Relaxed structures: P63/mmc MoS2(0001) on C2/m Y2Si2O7(110)

9 cells of MoS2(0001) on 3 of Y2Si2O7(110), with [1-100] along [1-10]; the film is strained by +5.0% and −3.8% in the plane and +0.5% along its normal. The learned potential PET-MAD placed the film on the substrate, for up to three pairs of terminations. DFT then relaxed up to 6 Å on each side of the interface, with the rest of the substrate held and the rest of the film rigid, and the same atoms of each slab alone.

The interface (36 Mo, 84 O, 72 S, 24 Si and 24 Y atoms), relaxed in r2SCAN+rVV10:
240
Lattice="-0.6992 5.6056 0 -14.1532 0 0 0 0 60.48" pbc="T T F"
O -9.827 2.728 7.903
O -5.109 2.728 7.903
O -0.392 2.728 7.903
O -11.315 0.401 8.164
O -6.598 0.401 8.164
O -1.88 0.401 8.164
Y -13.017 4.125 8.515
Y -8.299 4.125 8.515
Y -3.581 4.125 8.515
Si -10.653 1.703 8.847
Si -5.935 1.703 8.847
Si -1.217 1.703 8.847
O -11.786 2.684 9.575
O -7.068 2.684 9.575
O -2.35 2.684 9.575
O -9.7 1.182 10.105
O -4.983 1.182 10.105
O -0.265 1.182 10.105
O -13.711 4.527 10.516
O -8.994 4.527 10.516
O -4.276 4.527 10.516
Si -13.89 0.114 11.224
Si -9.172 0.114 11.224
Si -4.455 0.114 11.224
Y -12.261 3.091 11.718
Y -7.544 3.091 11.718
Y -2.826 3.091 11.718
O -11.111 5.031 12.016
O -6.393 5.031 12.016
O -1.676 5.031 12.016
O -12.974 1.02 12.224
O -8.256 1.02 12.224
O -3.538 1.02 12.224
O -10.813 2.363 13.368
O -6.095 2.363 13.368
O -1.378 2.363 13.368
O -13.407 4.017 13.397
O -8.689 4.017 13.397
O -3.971 4.017 13.397
Y -11.533 0.287 13.796
Y -6.815 0.287 13.796
Y -2.098 0.287 13.796
Si -9.889 3.362 14.269
Si -5.171 3.362 14.269
Si -0.453 3.362 14.269
O -10.813 4.506 14.977
O -6.095 4.506 14.977
O -1.378 4.506 14.977
O -13.892 2.48 15.443
O -9.174 2.48 15.443
O -4.457 2.48 15.443
O -12.253 0.454 15.91
O -7.535 0.454 15.91
O -2.818 0.454 15.91
Si -13.177 1.598 16.618
Si -8.46 1.598 16.618
Si -3.742 1.598 16.618
Y -11.533 4.674 17.091
Y -6.815 4.674 17.091
Y -2.098 4.674 17.091
O -9.659 0.944 17.489
O -4.942 0.944 17.489
O -0.224 0.944 17.489
O -12.253 2.597 17.519
O -7.535 2.597 17.519
O -2.818 2.597 17.519
O -10.114 3.926 18.751
O -5.396 3.926 18.751
O -0.678 3.926 18.751
O -12.708 5.58 18.781
O -7.99 5.58 18.781
O -3.272 5.58 18.781
Y -10.834 1.849 19.179
Y -6.116 1.849 19.179
Y -1.398 1.849 19.179
Si -13.907 4.925 19.652
Si -9.19 4.925 19.652
Si -4.472 4.925 19.652
O -14.132 0.463 20.361
O -9.415 0.463 20.361
O -4.697 0.463 20.361
O -13.193 4.043 20.827
O -8.475 4.043 20.827
O -3.757 4.043 20.827
O -11.554 2.017 21.293
O -6.836 2.017 21.293
O -2.119 2.017 21.293
Si -12.478 3.161 22.002
Si -7.76 3.161 22.002
Si -3.043 3.161 22.002
Y -10.135 0.631 22.474
Y -5.417 0.631 22.474
Y -0.699 0.631 22.474
O -13.678 2.506 22.873
O -8.96 2.506 22.873
O -4.242 2.506 22.873
O -11.554 4.16 22.902
O -6.836 4.16 22.902
O -2.119 4.16 22.902
O -14.119 5.507 24.017
O -9.403 5.502 24.032
O -4.68 5.513 24.029
O -11.266 1.514 24.245
O -6.531 1.486 24.265
O -1.829 1.512 24.258
Y -5.369 3.436 24.541
Y -0.648 3.431 24.545
Y -10.099 3.429 24.56
Si -12.491 0.787 25.025
Si -7.777 0.789 25.032
Si -3.068 0.809 25.039
O -13.376 1.928 25.799
O -8.643 1.969 25.767
O -3.952 1.97 25.789
O -12.598 5.235 26.026
O -7.975 5.27 26.119
O -3.22 5.299 26.105
O -10.564 3.744 26.733
O -1.143 3.827 26.677
O -5.812 3.892 26.667
Si -11.725 4.756 27.347
Si -7 4.803 27.372
Si -2.297 4.791 27.374
Y -9.314 2.319 27.786
Y -14.142 2.368 27.79
Y -4.694 2.405 27.794
O -10.369 0.454 28.024
O -5.733 0.53 28.076
O -0.971 0.477 28.098
O -7.752 3.729 28.322
O -12.636 3.812 28.283
O -3.122 3.776 28.323
S -4.143 2.346 30.943
S -1.021 2.99 30.941
S -2.941 5.483 30.941
S -13.291 0.514 30.983
S -10.258 1.139 31.047
S -7.228 1.735 30.992
S -12.102 3.618 31.05
S -9.109 4.239 31.023
S -6.03 4.844 30.964
Mo -3.921 0.488 32.497
Mo -0.853 1.125 32.5
Mo -5.809 2.993 32.511
Mo -2.731 3.623 32.467
Mo -13.811 4.251 32.532
Mo -7.687 5.486 32.537
Mo -11.937 1.767 32.585
Mo -8.87 2.388 32.581
Mo -10.753 4.879 32.598
S -4.109 2.362 34.029
S -1.075 2.986 34.038
S -2.942 5.463 34.037
S -13.357 0.495 34.084
S -10.26 1.14 34.139
S -7.167 1.742 34.09
S -12.166 3.626 34.129
S -9.057 4.249 34.124
S -5.992 4.847 34.064
S -3.992 0.54 37.188
S -0.924 1.163 37.188
S -12.01 1.786 37.188
S -8.943 2.408 37.188
S -5.875 3.031 37.188
S -2.808 3.654 37.188
S -13.893 4.277 37.188
S -10.826 4.9 37.188
S -7.758 5.522 37.188
Mo -13.402 0.531 38.739
Mo -10.335 1.154 38.739
Mo -7.267 1.776 38.739
Mo -4.2 2.399 38.739
Mo -1.132 3.022 38.739
Mo -12.218 3.645 38.739
Mo -9.151 4.268 38.739
Mo -6.083 4.891 38.739
Mo -3.016 5.514 38.739
S -3.992 0.54 40.29
S -0.925 1.163 40.29
S -12.01 1.786 40.29
S -8.943 2.408 40.29
S -5.875 3.031 40.29
S -2.808 3.654 40.29
S -13.894 4.277 40.29
S -10.826 4.9 40.29
S -7.759 5.523 40.29
S -13.404 0.532 43.418
S -10.337 1.155 43.418
S -7.269 1.778 43.418
S -4.202 2.401 43.418
S -1.134 3.024 43.418
S -12.22 3.647 43.418
S -9.153 4.269 43.418
S -6.085 4.892 43.418
S -3.018 5.515 43.418
Mo -3.994 0.541 44.969
Mo -0.927 1.164 44.969
Mo -12.012 1.787 44.969
Mo -8.945 2.41 44.969
Mo -5.878 3.033 44.969
Mo -2.81 3.655 44.969
Mo -13.896 4.278 44.969
Mo -10.828 4.901 44.969
Mo -7.761 5.524 44.969
S -13.405 0.533 46.52
S -10.338 1.156 46.52
S -7.271 1.779 46.52
S -4.203 2.402 46.52
S -1.135 3.025 46.52
S -12.221 3.647 46.52
S -9.154 4.27 46.52
S -6.086 4.893 46.52
S -3.019 5.516 46.52
S -4.041 0.556 49.569
S -0.974 1.179 49.569
S -12.059 1.802 49.569
S -8.992 2.425 49.569
S -5.925 3.048 49.569
S -2.857 3.671 49.569
S -13.943 4.293 49.569
S -10.875 4.916 49.569
S -7.808 5.539 49.569
Mo -13.45 0.548 51.119
Mo -10.383 1.171 51.119
Mo -7.315 1.794 51.119
Mo -4.248 2.417 51.119
Mo -1.18 3.04 51.119
Mo -12.266 3.662 51.119
Mo -9.199 4.285 51.119
Mo -6.131 4.908 51.119
Mo -3.064 5.531 51.119
S -4.041 0.556 52.67
S -0.973 1.179 52.67
S -12.059 1.802 52.67
S -8.992 2.425 52.67
S -5.924 3.048 52.67
S -2.857 3.67 52.67
S -13.942 4.293 52.67
S -10.875 4.916 52.67
S -7.808 5.539 52.67

The strained slab of P63/mmc MoS2(0001) alone (36 Mo and 72 S atoms), relaxed in r2SCAN+rVV10:
108
Lattice="-0.6992 5.6056 0 -14.1532 0 0 0 0 35.84" pbc="T T F"
S -13.338 0.511 7.088
S -10.271 1.134 7.088
S -7.204 1.757 7.088
S -4.136 2.38 7.088
S -1.069 3.003 7.088
S -12.154 3.626 7.088
S -9.087 4.248 7.088
S -6.019 4.871 7.088
S -2.952 5.494 7.088
Mo -3.93 0.521 8.634
Mo -0.863 1.144 8.634
Mo -11.949 1.767 8.634
Mo -8.882 2.39 8.634
Mo -5.814 3.013 8.634
Mo -2.746 3.636 8.634
Mo -13.832 4.259 8.634
Mo -10.765 4.881 8.634
Mo -7.697 5.504 8.634
S -13.338 0.511 10.181
S -10.271 1.134 10.182
S -7.204 1.757 10.181
S -4.136 2.38 10.182
S -1.069 3.002 10.181
S -12.154 3.626 10.182
S -9.087 4.248 10.182
S -6.019 4.871 10.182
S -2.952 5.494 10.181
S -3.99 0.542 13.254
S -0.923 1.165 13.254
S -12.008 1.788 13.254
S -8.941 2.41 13.254
S -5.873 3.033 13.254
S -2.806 3.656 13.254
S -13.892 4.279 13.254
S -10.824 4.902 13.254
S -7.757 5.525 13.254
Mo -13.401 0.533 14.805
Mo -10.333 1.156 14.805
Mo -7.266 1.779 14.805
Mo -4.198 2.402 14.805
Mo -1.131 3.024 14.805
Mo -12.216 3.647 14.805
Mo -9.149 4.27 14.805
Mo -6.082 4.893 14.805
Mo -3.014 5.516 14.805
S -3.99 0.542 16.356
S -0.923 1.165 16.356
S -12.009 1.788 16.356
S -8.941 2.411 16.356
S -5.874 3.033 16.356
S -2.806 3.656 16.356
S -13.892 4.279 16.356
S -10.825 4.902 16.356
S -7.757 5.525 16.356
S -13.402 0.535 19.484
S -10.335 1.157 19.484
S -7.268 1.78 19.484
S -4.2 2.403 19.484
S -1.133 3.026 19.484
S -12.218 3.649 19.484
S -9.151 4.272 19.484
S -6.083 4.894 19.484
S -3.016 5.517 19.484
Mo -3.992 0.543 21.035
Mo -0.925 1.166 21.035
Mo -12.011 1.789 21.035
Mo -8.943 2.412 21.035
Mo -5.876 3.035 21.035
Mo -2.808 3.658 21.035
Mo -13.894 4.28 21.035
Mo -10.827 4.903 21.035
Mo -7.759 5.526 21.035
S -13.404 0.535 22.586
S -10.336 1.158 22.586
S -7.269 1.781 22.586
S -4.201 2.404 22.586
S -1.134 3.027 22.586
S -12.219 3.65 22.586
S -9.152 4.272 22.586
S -6.085 4.895 22.586
S -3.017 5.518 22.586
S -4.04 0.558 25.634
S -0.972 1.181 25.634
S -12.058 1.804 25.634
S -8.99 2.427 25.634
S -5.923 3.05 25.634
S -2.855 3.673 25.634
S -13.941 4.296 25.634
S -10.874 4.918 25.634
S -7.806 5.541 25.634
Mo -13.449 0.55 27.185
Mo -10.381 1.173 27.185
Mo -7.314 1.796 27.185
Mo -4.246 2.419 27.185
Mo -1.179 3.042 27.185
Mo -12.264 3.665 27.185
Mo -9.197 4.287 27.185
Mo -6.129 4.91 27.185
Mo -3.062 5.533 27.185
S -4.039 0.558 28.735
S -0.972 1.181 28.735
S -12.057 1.804 28.735
S -8.99 2.427 28.735
S -5.923 3.05 28.735
S -2.855 3.673 28.735
S -13.941 4.295 28.735
S -10.873 4.918 28.735
S -7.806 5.541 28.735
